Relaxed structures from a DFT study of these cases:
- an O vacancy with added H near the interface of amorphous HfO2 on amorphous In2O3
- an O vacancy near the interface of amorphous HfO2 on amorphous In2O3

They can include metastable forms and reference structures, such as a clean host or a free molecule. Learned potentials proposed many of the starting structures, and made any amorphous part.

A periodic cell (HHf40In52O157, charge +2, net moment 1 μB), relaxed in r2SCAN:
250
Lattice="11 0 0 0 11 0 0 0 26.2338" pbc="T T T"
O 10.875 9.483 -0.002
Hf 7.713 8.118 0.233
Hf 5.514 5.499 0.321
O 9.513 7.165 0.296
O 5.809 9.465 0.255
O 10.979 4.561 0.406
O 1.045 0.837 0.547
O 3.834 6.468 0.541
In 9.82 0.228 0.637
O 7.718 0.853 0.726
In 1.757 5.721 0.691
O 2.713 3.695 0.979
O 2.784 9.7 1.091
In 5.716 0.351 1.386
In 0.758 2.892 1.366
In 4.284 8.304 1.445
O 3.775 1.292 1.58
O 6.447 7.197 1.63
O 8.639 9.348 1.667
O 9.882 2.003 1.865
In 10.7 8.366 1.91
In 7.914 2.895 2.036
O 5.572 4.616 2.085
O 1.518 7.349 2.116
In 2.114 0.176 2.43
O 6.095 2.034 2.624
In 4.174 3.091 2.687
O 1.018 4.856 2.874
O 8.239 4.76 3.019
O 0.168 10.246 3.045
O 5.59 10.193 3.226
O 1.367 2.005 3.261
In 7.446 9.211 3.329
In 6.478 5.955 3.438
O 4.222 7.542 3.439
In 10.131 5.388 3.599
In 2.336 6.515 3.845
O 10.035 7.512 3.767
In 10.282 1.485 3.888
O 8.24 2.038 4.098
O 3.502 4.539 4.167
O 7.131 7.598 4.494
O 2.661 10.594 4.471
In 6.332 0.988 4.564
O 4.353 2.02 4.645
In 1.566 3.67 4.625
O 10.424 3.486 4.734
In 4.216 9.093 4.882
O 7.858 10.455 4.936
In 0.765 9.649 5.01
O 6.4 5.021 5.398
O 2.21 8.123 5.39
In 8.287 3.632 5.501
O 1.295 5.644 5.591
In 8.929 7.589 5.641
O 10.706 0.537 5.673
O 9.21 5.554 5.682
In 4.778 3.731 5.811
In 3.183 0.922 6.095
O 6.685 2.416 6.243
O 5.067 10.704 6.187
O 1.85 2.656 6.422
O 10.345 8.972 6.485
In 8.96 10.66 6.636
O 4.59 7.925 6.701
In 10.764 5.038 7
In 6.02 6.343 7.095
In 2.629 6.829 7.081
O 4.17 5.222 7.238
O 7.531 7.912 7.183
O 9.65 3.197 7.428
In 0.324 1.689 7.484
O 4.183 2.343 7.52
O 1.877 10.984 7.567
In 5.996 1.401 7.908
In 5.735 9.359 7.875
O 7.402 10.799 8.108
O 1.567 5.204 8.179
O 10.108 6.59 8.3
O 10.094 0.218 8.359
In 2.988 3.755 8.505
In 0.33 9.399 8.467
O 7.263 5.205 8.608
O 1.78 7.866 8.88
In 8.235 7.201 9.066
O 4.757 10.956 9.1
O 5.965 7.748 9.214
O 1.515 2.333 9.323
In 8.66 3.52 9.313
In 2.717 0.557 9.504
O 6.637 2.431 9.644
O 9.54 8.911 9.682
In 0.609 6.138 9.772
O 10.368 4.466 10.004
In 8.676 10.865 9.983
O 4.022 4.364 10.191
In 6.031 4.556 10.218
O 1.218 10.3 10.278
O 9.378 1.832 10.66
In 5.645 0.856 10.929
In 0.377 3.023 11.038
O 6.856 10.082 11.007
In 2.124 8.667 11.057
O 7.928 7.226 11.231
O 3.648 1.18 11.332
O 7.825 4.313 11.32
In 5.814 8.075 11.263
O 1.655 4.938 11.512
O 0.496 7.353 11.543
O 3.704 7.666 11.726
In 9.627 8.23 11.745
O 5.742 5.963 11.82
In 3.675 5.486 12.022
O 9.26 10.217 12.191
In 8.334 2.65 12.406
O 6.764 1.279 12.608
O 1.044 1.791 12.646
O 10.249 3.793 12.887
In 7.662 5.811 12.877
In 10.839 0.129 13.028
In 3.112 2.29 13.022
In 0.273 5.595 13.002
O 1.537 9.708 13.026
O 4.544 3.727 13.094
O 5.853 8.832 13.293
In 7.344 10.341 13.259
O 9.56 6.926 13.493
H 1.324 8.961 13.629
O 9.331 1.595 13.938
O 7.317 3.752 14.189
O 1.666 3.965 14.193
O 3.972 6.02 14.216
O 3.652 1.139 14.645
Hf 0.147 2.707 14.579
O 6.554 6.274 14.658
Hf 5.39 4.339 14.828
Hf 4.839 7.931 14.797
O 8.785 9.152 14.847
O 0.68 6.307 14.921
O 0.464 0.605 14.993
In 2.263 10.607 15.018
O 7.014 0.318 15.176
Hf 10.288 7.839 15.382
O 1.111 8.776 15.388
Hf 8.004 2.237 15.525
O 4.063 9.73 15.532
Hf 2.438 5.461 15.55
O 9.714 3.618 15.672
O 3.629 3.825 15.934
Hf 5.047 0.62 16.109
O 5.951 2.574 16.121
O 6.137 8.372 16.154
O 9.165 6.395 16.338
O 3.295 7.244 16.293
O 9.194 0.884 16.551
O 0.944 2.408 16.566
Hf 8.188 10.125 16.574
Hf 7.147 6.79 16.669
O 5.728 5.28 16.771
O 10.208 9.49 17.042
Hf 2.059 8.443 17.247
Hf 0.105 0.72 17.356
Hf 9.391 4.617 17.367
O 1.829 5 17.409
O 1.753 10.48 17.367
O 8.036 3.126 17.463
O 6.268 10.672 17.505
O 3.811 1.067 17.603
Hf 2.624 3.047 17.63
O 8.014 8.339 17.773
O 0.525 7.359 17.954
Hf 6.279 3.912 18.057
O 7.688 5.505 18.346
O 4.445 3.353 18.537
O 10.672 4.355 18.776
O 8.489 10.371 18.811
O 1.544 1.53 18.905
Hf 9.955 8.558 18.918
O 10.124 1.502 19.012
O 2.925 8.982 19.029
Hf 6.614 9.545 19.099
O 5.889 7.668 19.18
Hf 2.98 0.057 19.295
Hf 1.269 5.752 19.364
O 2.181 3.789 19.611
O 3.138 6.322 19.578
O 8.951 7.217 19.972
O 4.892 10.26 20.035
Hf 0.289 2.839 20.121
O 6.107 4.404 20.127
O 10.566 9.918 20.229
Hf 7.098 6.342 20.33
Hf 8.957 0.563 20.419
Hf 4.04 7.798 20.418
Hf 4.146 3.523 20.527
O 0.428 7.422 20.49
O 3.828 1.526 20.633
O 7.194 1.717 20.569
O 7.228 10.137 21.024
O 0.336 4.856 21.132
O 1.972 10.69 21.178
O 9.618 2.416 21.322
O 8.474 5.038 21.263
O 5.437 6.808 21.491
Hf 5.659 0.616 21.552
Hf 0.887 9.04 21.715
Hf 7.445 3.416 21.824
Hf 9.905 6.469 21.835
O 1.154 2.396 21.95
O 3.239 4.619 21.925
O 2.777 8.039 21.973
O 7.806 7.473 22.079
O 5.379 2.731 22.17
O 9.325 0.065 22.363
O 10.018 8.469 22.605
O 4.247 10.877 22.742
Hf 2.476 0.989 22.827
Hf 8.063 9.497 22.883
Hf 1.353 4.388 22.976
O 6.422 4.798 23.059
O 0.722 6.437 23.081
Hf 10.235 1.719 23.285
Hf 6.415 6.805 23.429
O 6.781 0.284 23.456
O 8.223 2.76 23.51
Hf 4.431 4.344 23.596
O 6.155 8.825 23.633
O 0.818 0.531 23.811
O 3.001 2.764 23.793
O 1.151 8.986 23.806
O 9.32 6.215 23.915
O 10.795 3.587 23.966
O 4.531 6.395 23.978
Hf 2.593 7.255 23.983
O 2.51 5.173 24.437
Hf 5.011 10.263 24.562
Hf 10.464 7.843 24.692
O 8.575 8.964 24.791
O 3.136 0.409 24.872
O 3.501 8.88 24.889
O 9.354 1.064 24.998
Hf 7.43 1.74 25.101
In 9.428 4.655 25.294
O 6.891 6.518 25.419
O 5 3.871 25.49
Hf 1.777 10.071 25.546
O 5.486 1.107 25.556
O 1.248 7.276 25.581
In 3.546 2.238 25.868
O 7.861 3.542 26.161

A periodic cell (HHf40In52O157, charge +2, net moment 1 μB), relaxed in r2SCAN:
250
Lattice="11 0 0 0 11 0 0 0 26.2338" pbc="T T T"
Hf 7.712 8.139 0.229
O 5.832 9.48 0.24
Hf 5.506 5.527 0.309
O 9.521 7.174 0.295
O 10.97 4.577 0.402
O 1.054 0.849 0.539
O 3.827 6.499 0.532
In 9.829 0.227 0.657
O 7.726 0.862 0.742
In 1.757 5.723 0.683
O 2.706 3.702 0.975
O 2.791 9.713 1.089
In 5.716 0.363 1.377
In 0.751 2.901 1.357
In 4.299 8.326 1.449
O 3.773 1.301 1.571
O 6.44 7.228 1.638
O 8.641 9.351 1.672
O 9.884 2.013 1.872
In 10.693 8.36 1.901
In 7.912 2.896 2.032
O 5.553 4.635 2.073
O 1.506 7.344 2.107
In 2.113 0.179 2.429
O 6.086 2.044 2.626
In 4.171 3.098 2.677
O 1 4.843 2.868
O 8.219 4.76 3.017
O 0.154 10.249 3.017
O 5.567 10.182 3.2
O 1.354 1.999 3.254
In 7.427 9.201 3.321
In 6.447 5.96 3.441
O 4.223 7.524 3.431
In 10.114 5.391 3.587
In 2.331 6.499 3.813
O 10.039 7.521 3.78
In 10.275 1.492 3.897
O 8.231 2.033 4.093
O 3.492 4.535 4.16
O 7.12 7.594 4.497
O 2.627 10.576 4.471
In 6.301 0.978 4.551
O 4.316 2.003 4.634
In 1.567 3.649 4.611
O 10.422 3.492 4.76
In 4.186 9.075 4.875
O 7.816 10.452 4.931
In 0.721 9.608 4.975
O 2.183 8.099 5.344
O 6.367 5.01 5.398
In 8.237 3.625 5.483
O 9.17 5.538 5.645
O 1.281 5.624 5.564
O 10.677 0.508 5.666
In 8.899 7.569 5.657
In 4.754 3.706 5.81
In 3.144 0.894 6.097
O 6.646 2.394 6.228
O 5.03 10.683 6.185
O 1.81 2.617 6.409
O 10.306 8.959 6.476
In 8.921 10.653 6.629
O 4.559 7.893 6.675
In 10.73 4.957 6.921
In 2.601 6.755 7.003
In 5.983 6.321 7.118
O 4.135 5.185 7.238
O 7.497 7.894 7.202
O 9.595 3.148 7.407
In 0.289 1.661 7.483
O 4.147 2.32 7.505
O 1.829 10.947 7.589
In 5.953 1.364 7.886
In 5.693 9.326 7.874
O 1.518 5.117 8.136
O 7.363 10.768 8.103
O 10.034 6.486 8.247
O 10.051 0.201 8.366
In 0.282 9.397 8.438
In 2.957 3.704 8.525
O 7.237 5.184 8.602
O 1.724 7.802 8.709
In 8.215 7.18 9.075
O 4.699 10.933 9.082
O 5.87 7.698 9.201
O 1.477 2.268 9.333
In 8.618 3.455 9.302
In 2.668 0.497 9.535
O 6.59 2.412 9.613
In 0.499 5.995 9.698
O 9.546 8.873 9.668
O 10.331 4.341 10.026
In 8.622 10.815 9.993
O 4.004 4.351 10.181
In 6.011 4.54 10.204
O 1.261 10.147 10.339
O 9.318 1.79 10.659
In 2.194 8.391 10.704
In 5.594 0.856 10.903
O 6.742 10.057 10.968
In 0.344 2.901 11.073
O 7.915 7.285 11.213
O 3.603 1.184 11.328
O 7.803 4.284 11.308
In 5.79 8.049 11.258
O 0.512 7.225 11.38
O 1.654 4.789 11.54
O 3.668 7.609 11.748
O 5.727 5.935 11.81
In 9.696 8.228 11.769
In 3.656 5.418 12.04
O 9.127 10.24 12.109
In 8.304 2.629 12.419
O 6.718 1.274 12.576
O 0.996 1.639 12.701
In 7.672 5.816 12.824
O 10.258 3.697 12.893
In 3.069 2.239 13.045
In 0.245 5.532 12.957
O 4.507 3.684 13.128
In 10.642 0.067 13.175
In 7.263 10.329 13.221
O 5.759 8.84 13.282
O 9.521 6.781 13.401
H 1.091 8.689 13.37
O 0.177 8.996 13.381
O 9.296 1.572 13.981
O 7.312 3.722 14.2
O 1.648 3.925 14.242
O 3.984 6.023 14.212
Hf 0.155 2.656 14.601
O 6.56 6.279 14.609
O 3.636 1.082 14.657
Hf 5.4 4.359 14.821
O 0.792 6.429 14.768
Hf 4.859 7.934 14.844
O 8.786 9.181 14.781
O 7.006 0.339 15.148
O 0.451 0.536 15.063
Hf 10.455 8.002 15.252
In 2.276 10.671 15.399
Hf 2.442 5.481 15.539
Hf 8.01 2.245 15.566
O 1.356 8.781 15.61
O 9.749 3.618 15.675
O 4.111 9.72 15.658
O 3.648 3.861 15.959
Hf 5.08 0.644 16.121
O 6.289 8.422 16.063
O 5.966 2.593 16.168
O 9.292 6.473 16.28
O 3.413 7.163 16.379
Hf 8.166 10.085 16.527
O 9.176 0.868 16.585
O 0.959 2.346 16.596
Hf 7.274 6.804 16.566
O 5.799 5.325 16.738
O 10.193 9.451 16.961
Hf 9.451 4.68 17.335
Hf 0.07 0.716 17.443
O 1.745 5 17.369
Hf 2.23 8.358 17.422
O 8.076 3.193 17.465
O 6.297 10.706 17.48
O 3.743 1.086 17.55
Hf 2.623 3.077 17.64
O 1.71 10.421 17.6
O 7.999 8.345 17.8
Hf 6.3 3.951 18.037
O 0.602 7.392 18.055
O 7.734 5.573 18.298
O 4.466 3.347 18.544
O 10.656 4.383 18.809
O 8.528 10.382 18.811
Hf 9.954 8.585 18.876
O 10.113 1.546 19.041
O 1.544 1.582 18.952
O 3.146 9.03 19.138
Hf 6.622 9.636 19.123
O 5.886 7.79 19.32
Hf 3.005 0.113 19.355
Hf 1.234 5.761 19.392
O 3.132 6.342 19.481
O 2.193 3.843 19.613
O 4.999 10.602 19.938
O 9.048 7.197 19.957
O 6.15 4.445 20.091
Hf 0.3 2.867 20.152
O 10.587 9.914 20.215
Hf 7.156 6.376 20.282
Hf 8.965 0.583 20.444
Hf 4.156 3.584 20.529
Hf 4.053 7.679 20.491
O 7.235 1.766 20.584
O 0.504 7.411 20.579
O 3.737 1.625 20.749
O 7.246 10.193 21.041
O 0.345 4.868 21.164
O 1.991 10.694 21.19
O 9.633 2.439 21.349
O 8.482 5.081 21.282
O 5.476 6.677 21.511
Hf 5.681 0.71 21.567
Hf 0.898 9.056 21.736
Hf 7.486 3.45 21.844
O 3.252 4.682 21.931
Hf 9.93 6.492 21.855
O 1.151 2.419 21.978
O 7.815 7.532 22.029
O 2.8 8.018 22.023
O 5.412 2.792 22.154
O 9.359 0.077 22.371
O 10.035 8.489 22.621
O 4.281 10.881 22.723
Hf 2.515 1.017 22.815
Hf 8.073 9.52 22.89
Hf 1.367 4.404 23.01
O 6.478 4.777 23.146
O 0.692 6.427 23.159
Hf 10.264 1.732 23.303
Hf 6.495 6.791 23.424
O 6.807 0.297 23.475
O 8.252 2.757 23.519
Hf 4.462 4.377 23.604
O 6.172 8.818 23.626
O 0.85 0.539 23.807
O 3.025 2.796 23.785
O 1.171 8.989 23.821
O 9.254 6.246 23.908
O 10.805 3.606 23.991
O 4.59 6.412 24.009
Hf 2.628 7.272 24.028
O 2.543 5.194 24.457
Hf 5.037 10.273 24.552
Hf 10.479 7.851 24.703
O 8.584 8.978 24.795
O 3.163 0.427 24.855
O 3.523 8.902 24.902
O 9.379 1.068 25.015
Hf 7.454 1.743 25.11
In 9.415 4.684 25.294
O 6.913 6.528 25.438
O 4.995 3.886 25.5
Hf 1.786 10.101 25.539
O 5.502 1.123 25.554
O 1.262 7.295 25.6
In 3.556 2.253 25.862
O 7.867 3.547 26.162
O 10.885 9.492 26.225

A periodic cell (HHf40In52O157, charge +1), relaxed in r2SCAN:
250
Lattice="11 0 0 0 11 0 0 0 26.2338" pbc="T T T"
O 10.898 9.52 0.012
Hf 7.726 8.166 0.218
Hf 5.566 5.534 0.321
O 9.52 7.189 0.269
O 5.825 9.502 0.252
O 10.981 4.598 0.421
O 3.872 6.498 0.504
In 9.831 0.263 0.61
O 1.069 0.872 0.552
In 1.782 5.742 0.639
O 7.732 0.894 0.719
O 2.716 3.729 0.983
O 2.792 9.732 1.093
In 5.727 0.388 1.378
In 0.768 2.934 1.402
In 4.296 8.334 1.403
O 3.78 1.323 1.58
O 6.506 7.215 1.626
O 8.678 9.392 1.655
O 9.909 2.014 1.857
In 10.731 8.399 1.925
In 7.942 2.909 2.034
O 5.561 4.667 2.098
O 1.528 7.341 2.093
In 2.129 0.197 2.44
O 6.101 2.078 2.599
In 4.176 3.127 2.685
O 1.031 4.851 2.888
O 8.229 4.743 3.097
O 0.211 10.247 3.114
O 5.655 10.213 3.206
O 1.387 2.012 3.282
In 7.518 9.224 3.332
In 6.468 5.998 3.45
O 4.266 7.542 3.381
In 10.15 5.387 3.607
O 9.966 7.49 3.705
In 2.357 6.509 3.814
In 10.298 1.433 3.878
O 8.263 1.997 4.044
O 3.489 4.573 4.178
In 6.363 0.993 4.516
O 7.133 7.634 4.507
O 2.733 10.602 4.45
O 4.366 2.066 4.608
O 10.412 3.456 4.677
In 1.547 3.681 4.666
In 4.273 9.093 4.831
O 7.92 10.455 4.947
In 0.861 9.696 5.12
O 2.263 8.104 5.304
In 8.329 3.633 5.442
O 6.412 5.074 5.405
O 1.254 5.647 5.601
In 8.946 7.568 5.629
O 10.701 0.525 5.691
O 9.263 5.542 5.72
In 4.804 3.775 5.792
In 3.227 0.953 6.056
O 6.713 2.455 6.146
O 5.159 10.759 6.107
O 1.837 2.643 6.441
O 10.378 8.912 6.47
O 4.648 7.955 6.614
In 9.003 10.581 6.674
In 2.622 6.775 7.016
In 10.751 5.035 7.123
In 6.03 6.37 7.123
O 4.178 5.236 7.248
O 7.602 7.928 7.201
O 4.236 2.377 7.426
O 9.653 3.145 7.396
O 1.913 10.935 7.418
In 0.33 1.609 7.505
In 6.03 1.357 7.739
In 5.779 9.34 7.825
O 7.436 10.781 8.113
O 1.57 5.102 8.2
O 10.156 0.079 8.398
O 10.113 6.594 8.425
In 2.951 3.639 8.477
O 7.272 5.188 8.579
O 1.737 7.735 8.622
In 0.266 9.171 8.583
O 4.744 10.946 8.887
In 8.219 7.184 9.128
O 5.932 7.669 9.106
O 1.529 2.168 9.308
In 8.685 3.488 9.297
In 2.685 0.333 9.401
O 6.62 2.421 9.467
In 0.737 6.13 9.838
O 9.498 8.875 9.816
O 10.462 4.351 9.921
In 5.979 4.487 10.11
In 8.677 10.799 10.066
O 3.989 4.13 10.206
O 1.337 10.04 10.248
O 9.298 1.772 10.593
In 5.627 0.886 10.669
O 6.632 10.036 10.898
In 0.409 2.904 11.055
O 3.657 0.947 11.197
O 7.774 4.231 11.219
O 7.772 7.299 11.231
In 5.659 7.991 11.164
O 3.587 7.499 11.298
O 1.606 4.882 11.533
O 0.5 7.362 11.544
O 5.665 5.862 11.729
In 2.138 8.863 11.737
In 9.557 8.159 11.913
In 3.602 5.431 11.966
O 8.892 10.172 12.318
O 6.601 1.372 12.431
In 8.317 2.596 12.355
O 1.2 1.824 12.701
In 3.243 2.106 12.841
O 10.23 3.616 12.804
In 7.545 5.718 12.779
In 0.174 5.509 13.033
O 4.438 3.7 13.114
In 6.88 10.404 13.089
O 5.489 8.838 13.243
O 9.364 6.521 13.316
H 0.756 8.579 13.53
O 10.816 8.755 13.666
O 9.214 1.592 13.968
O 3.902 6.039 14.15
In 9.921 10.657 14.061
O 7.236 3.704 14.167
O 1.432 4.119 14.306
In 2.331 10.293 14.295
O 3.744 0.905 14.458
Hf 0.198 2.57 14.473
O 6.457 6.291 14.602
Hf 5.327 4.33 14.816
O 0.765 6.541 14.833
Hf 4.823 7.853 14.886
O 0.574 0.477 14.991
O 8.809 9.06 15.038
O 6.929 0.266 15.099
Hf 7.934 2.232 15.54
Hf 2.383 5.505 15.527
O 9.7 3.525 15.631
Hf 10.544 7.954 15.64
O 1.307 8.97 15.683
O 3.887 9.645 15.815
O 3.582 3.85 15.914
Hf 4.907 0.578 16.112
O 5.884 2.555 16.137
O 6.26 8.409 16.087
O 9.269 6.361 16.317
O 3.422 7.128 16.374
O 9.171 0.802 16.451
O 0.962 2.353 16.518
Hf 7.275 6.792 16.574
Hf 8.058 10.079 16.646
O 5.784 5.303 16.729
O 10.183 9.588 17.118
Hf 9.419 4.564 17.289
Hf 2.429 8.622 17.279
Hf 0.134 0.691 17.381
O 1.715 5.01 17.363
O 3.654 1.099 17.546
O 8.01 3.113 17.462
O 6.176 10.67 17.471
Hf 2.57 3.08 17.613
O 8.047 8.305 17.818
O 0.649 7.49 17.88
Hf 6.256 3.927 18.033
O 1.548 10.377 18.001
O 7.705 5.53 18.292
O 4.418 3.351 18.539
O 10.636 4.397 18.78
O 8.37 10.464 18.818
O 1.539 1.68 18.931
Hf 10.059 8.599 18.94
O 10.119 1.524 18.993
O 3.344 9.065 19.111
Hf 6.511 9.706 19.187
Hf 1.224 5.823 19.279
O 5.89 7.824 19.341
Hf 2.956 0.166 19.39
O 3.138 6.292 19.512
O 2.152 3.905 19.608
O 9.079 7.178 19.949
O 4.987 10.797 19.944
Hf 0.275 2.911 20.114
O 6.117 4.469 20.08
Hf 7.167 6.397 20.231
O 10.461 9.963 20.319
Hf 8.945 0.621 20.422
O 0.502 7.542 20.45
Hf 4.093 3.657 20.512
Hf 4.033 7.662 20.482
O 7.207 1.823 20.603
O 3.647 1.717 20.826
O 0.319 4.962 21.124
O 7.18 10.245 21.088
O 1.944 10.738 21.194
O 9.614 2.484 21.308
O 8.45 5.129 21.307
O 5.485 6.677 21.489
Hf 5.657 0.802 21.602
Hf 0.876 9.107 21.749
Hf 7.448 3.504 21.847
Hf 9.92 6.532 21.832
O 3.223 4.743 21.945
O 1.114 2.492 21.976
O 7.806 7.593 22.008
O 2.785 8.075 22.003
O 5.381 2.863 22.17
O 9.305 0.156 22.389
O 10.026 8.53 22.625
O 4.256 10.921 22.731
Hf 2.498 1.087 22.812
Hf 8.066 9.57 22.886
Hf 1.343 4.474 22.974
O 0.712 6.518 23.096
O 6.464 4.817 23.185
Hf 10.249 1.805 23.273
Hf 6.47 6.839 23.381
O 6.781 0.357 23.51
O 8.236 2.803 23.508
Hf 4.443 4.424 23.605
O 6.173 8.866 23.641
O 0.827 0.606 23.796
O 3.01 2.843 23.797
O 1.167 9.051 23.827
O 9.281 6.29 23.895
O 10.779 3.69 23.969
O 4.557 6.469 23.952
Hf 2.62 7.322 24.005
O 2.508 5.244 24.459
Hf 5.032 10.322 24.55
Hf 10.474 7.899 24.694
O 8.6 9.044 24.801
O 3.152 0.473 24.857
O 3.518 8.94 24.908
O 9.38 1.158 25.011
Hf 7.445 1.8 25.104
In 9.424 4.751 25.313
O 6.901 6.587 25.403
O 4.989 3.925 25.5
Hf 1.791 10.144 25.546
O 5.493 1.164 25.571
O 1.255 7.327 25.584
In 3.557 2.286 25.87
O 7.852 3.624 26.179

A periodic cell (HHf40In52O157, charge +3), relaxed in r2SCAN:
250
Lattice="11 0 0 0 11 0 0 0 26.2338" pbc="T T T"
O 10.873 9.495 0.006
Hf 7.715 8.129 0.231
Hf 5.532 5.492 0.326
O 9.514 7.176 0.303
O 5.808 9.472 0.272
O 10.977 4.575 0.415
In 9.82 0.24 0.637
O 1.045 0.847 0.56
O 3.849 6.461 0.55
O 7.716 0.876 0.742
In 1.769 5.723 0.653
O 2.715 3.7 0.991
O 2.778 9.699 1.102
In 5.714 0.357 1.393
In 0.759 2.904 1.377
In 4.282 8.304 1.433
O 3.774 1.296 1.59
O 6.467 7.2 1.647
O 8.639 9.361 1.673
O 9.888 2.012 1.876
In 10.699 8.365 1.904
In 7.912 2.879 2.039
O 5.577 4.615 2.097
O 1.508 7.331 2.11
In 2.112 0.18 2.433
O 6.089 2.035 2.646
In 4.171 3.094 2.692
O 1.009 4.844 2.893
O 8.226 4.714 3.107
O 0.171 10.241 3.057
O 5.593 10.199 3.247
O 1.37 2.003 3.277
In 7.442 9.198 3.324
In 6.464 5.96 3.447
O 4.219 7.544 3.436
In 10.132 5.391 3.609
In 2.335 6.507 3.834
O 10.023 7.513 3.769
In 10.292 1.481 3.893
O 8.247 1.994 4.105
O 3.499 4.541 4.176
O 7.121 7.597 4.507
O 2.662 10.591 4.481
In 6.33 0.974 4.569
In 1.562 3.669 4.637
O 4.344 2.02 4.657
O 10.418 3.482 4.758
In 4.217 9.092 4.879
In 0.767 9.641 5.01
O 7.847 10.419 4.96
In 8.269 3.644 5.446
O 6.384 5.031 5.412
O 2.209 8.117 5.386
O 1.287 5.647 5.596
In 8.921 7.591 5.642
O 10.713 0.532 5.682
O 9.204 5.557 5.694
In 4.774 3.731 5.815
In 3.177 0.924 6.095
O 6.682 2.422 6.233
O 5.068 10.708 6.197
O 1.846 2.663 6.439
O 10.347 8.967 6.489
In 8.966 10.664 6.634
O 4.586 7.928 6.701
In 10.753 5.024 7.002
In 6.01 6.347 7.105
In 2.615 6.821 7.074
O 4.16 5.223 7.242
O 7.529 7.909 7.19
O 9.65 3.185 7.442
In 0.32 1.688 7.491
O 4.179 2.341 7.527
O 1.88 10.986 7.567
In 5.995 1.4 7.894
In 5.742 9.359 7.868
O 7.406 10.804 8.104
O 1.557 5.197 8.178
O 10.1 6.579 8.305
O 10.096 0.207 8.361
In 2.977 3.751 8.504
In 0.325 9.389 8.467
O 7.25 5.204 8.612
O 1.769 7.857 8.866
In 8.233 7.194 9.068
O 4.761 10.954 9.094
O 5.955 7.75 9.207
O 1.51 2.326 9.329
In 8.653 3.518 9.315
In 2.721 0.556 9.496
O 6.635 2.426 9.631
O 9.538 8.905 9.682
In 0.604 6.129 9.772
O 10.364 4.457 10.003
In 8.68 10.86 9.985
O 4.013 4.354 10.19
In 6.02 4.547 10.221
O 1.231 10.29 10.26
O 9.366 1.829 10.652
In 5.647 0.846 10.92
In 0.369 3.019 11.044
O 6.861 10.077 10.991
In 2.106 8.665 11.071
O 7.92 7.22 11.223
O 3.651 1.174 11.319
O 7.817 4.306 11.31
In 5.809 8.067 11.255
O 1.646 4.945 11.508
O 0.48 7.351 11.532
O 3.695 7.66 11.697
O 5.734 5.959 11.813
In 9.613 8.226 11.751
In 3.667 5.482 12.025
O 9.264 10.222 12.171
In 8.328 2.651 12.408
O 6.765 1.27 12.592
O 1.038 1.784 12.644
O 10.243 3.791 12.879
In 7.654 5.803 12.878
In 3.108 2.279 13.014
In 0.265 5.595 13.008
O 1.506 9.705 13.024
In 10.816 0.129 13.066
O 4.53 3.724 13.088
O 5.837 8.84 13.27
In 7.345 10.338 13.259
O 9.545 6.916 13.483
H 1.315 8.968 13.648
O 9.329 1.595 13.935
O 7.31 3.751 14.174
O 1.652 3.98 14.188
O 3.964 6.029 14.202
O 3.649 1.132 14.635
Hf 0.144 2.717 14.582
O 6.543 6.274 14.651
Hf 5.381 4.342 14.827
Hf 4.842 7.94 14.794
O 8.802 9.181 14.809
O 0.678 6.329 14.915
O 0.465 0.618 15.006
In 2.26 10.613 15.036
O 7.008 0.325 15.167
Hf 10.291 7.861 15.39
O 1.125 8.784 15.391
Hf 8 2.241 15.531
O 4.061 9.731 15.543
Hf 2.434 5.474 15.55
O 9.705 3.627 15.665
O 3.622 3.836 15.927
Hf 5.043 0.628 16.113
O 5.947 2.58 16.117
O 6.184 8.403 16.104
O 9.159 6.409 16.333
O 3.311 7.247 16.292
O 9.186 0.881 16.551
O 0.934 2.425 16.57
Hf 8.174 10.12 16.564
Hf 7.147 6.799 16.668
O 5.729 5.287 16.767
O 10.183 9.458 17.016
Hf 2.076 8.449 17.256
Hf 0.1 0.742 17.364
Hf 9.387 4.628 17.366
O 1.825 5.013 17.407
O 1.729 10.482 17.381
O 8.033 3.136 17.461
O 6.264 10.682 17.502
O 3.796 1.078 17.595
Hf 2.619 3.062 17.637
O 7.997 8.345 17.78
O 0.536 7.374 17.957
Hf 6.276 3.923 18.062
O 7.687 5.515 18.345
O 4.441 3.364 18.538
O 10.667 4.371 18.778
O 8.492 10.379 18.805
O 1.539 1.549 18.905
Hf 9.95 8.567 18.916
O 10.117 1.522 19.015
O 2.942 8.997 19.029
Hf 6.612 9.562 19.105
O 5.881 7.687 19.183
Hf 2.977 0.074 19.304
Hf 1.263 5.765 19.368
O 2.176 3.806 19.616
O 3.136 6.33 19.576
O 8.952 7.227 19.972
O 4.895 10.294 20.033
Hf 0.283 2.856 20.129
O 6.103 4.42 20.127
O 10.565 9.93 20.223
Hf 7.098 6.356 20.329
Hf 8.954 0.575 20.421
Hf 4.037 7.801 20.42
Hf 4.14 3.543 20.53
O 0.426 7.433 20.494
O 3.82 1.547 20.638
O 7.191 1.732 20.573
O 7.229 10.153 21.027
O 0.331 4.868 21.139
O 1.97 10.706 21.179
O 9.612 2.429 21.328
O 8.468 5.053 21.267
O 5.437 6.816 21.493
Hf 5.655 0.637 21.553
Hf 0.882 9.055 21.713
Hf 7.443 3.43 21.829
Hf 9.902 6.481 21.838
O 3.233 4.634 21.936
O 1.148 2.409 21.957
O 2.774 8.053 21.972
O 7.803 7.488 22.08
O 5.374 2.748 22.173
O 9.326 0.077 22.364
O 10.016 8.482 22.608
O 4.245 10.892 22.748
Hf 2.471 1.002 22.834
Hf 8.062 9.51 22.886
Hf 1.349 4.401 22.985
O 6.42 4.808 23.072
O 0.719 6.45 23.089
Hf 10.232 1.731 23.289
Hf 6.411 6.817 23.429
O 6.779 0.301 23.463
O 8.22 2.78 23.521
Hf 4.43 4.354 23.602
O 6.158 8.838 23.644
O 0.814 0.546 23.821
O 2.996 2.777 23.802
O 1.151 9.003 23.805
O 9.318 6.228 23.921
O 10.793 3.598 23.976
O 4.525 6.405 23.974
Hf 2.594 7.271 23.977
O 2.501 5.188 24.457
Hf 5.011 10.277 24.563
Hf 10.464 7.855 24.69
O 8.581 8.978 24.796
O 3.133 0.416 24.881
O 3.504 8.888 24.897
O 9.346 1.077 25.004
Hf 7.425 1.754 25.103
In 9.426 4.664 25.296
O 6.886 6.534 25.424
O 4.998 3.874 25.496
Hf 1.776 10.074 25.549
O 5.485 1.114 25.568
O 1.254 7.307 25.584
In 3.541 2.243 25.873
O 7.853 3.564 26.178
